Relaxed point defects in SrPdMg4 (Cmcm)

Each is one defect in a periodic cell, named by the atoms that it adds and removes. Nearby atoms may have rearranged, and its site needn't be the most stable one. Unless it was free, the lattice is the bulk crystal's, which may come from another functional.

One interstitial H atom (HMg24Pd6Sr6), relaxed in r2SCAN with the lattice free:
37
Lattice="0 -0.002 7.9011 6.4727 -8.8202 0.0022 0 17.6403 -0.0044" pbc="T T T"
Mg 6.438 -0.021 0.046
Mg 4.335 8.799 0.044
Mg 6.47 -3.392 0.496
Mg 4.303 5.428 0.493
Mg 2.15 14.24 0.474
H 2.15 1.753 0.606
Sr 0.084 2.123 1.921
Sr 4.216 2.123 1.921
Sr 2.15 10.994 1.948
Pd 4.304 -4.194 1.966
Mg 4.256 -1.507 1.986
Pd 6.469 4.626 1.964
Pd 2.15 4.698 2.024
Mg 2.15 7.353 1.968
Mg 0.044 16.133 1.982
Mg 6.45 -3.415 3.478
Mg 4.323 5.405 3.476
Mg 2.15 14.227 3.482
Mg 6.468 -0.013 3.864
Mg 4.305 8.807 3.862
Mg 2.15 0.005 4.102
Mg 4.307 -5.429 4.41
Mg 6.466 3.391 4.407
Mg 2.15 3.375 4.454
Mg 6.353 -7.34 5.848
Mg 4.42 1.48 5.846
Pd 6.469 -4.657 5.945
Sr 4.328 -2.163 5.93
Pd 4.303 4.163 5.943
Sr 2.15 6.658 5.924
Sr 6.444 6.657 5.928
Mg 2.15 10.291 5.907
Pd 2.15 12.983 5.934
Mg 4.322 -5.428 7.416
Mg 2.15 3.409 7.43
Mg 6.451 3.392 7.413
Mg 2.15 -0.008 7.739
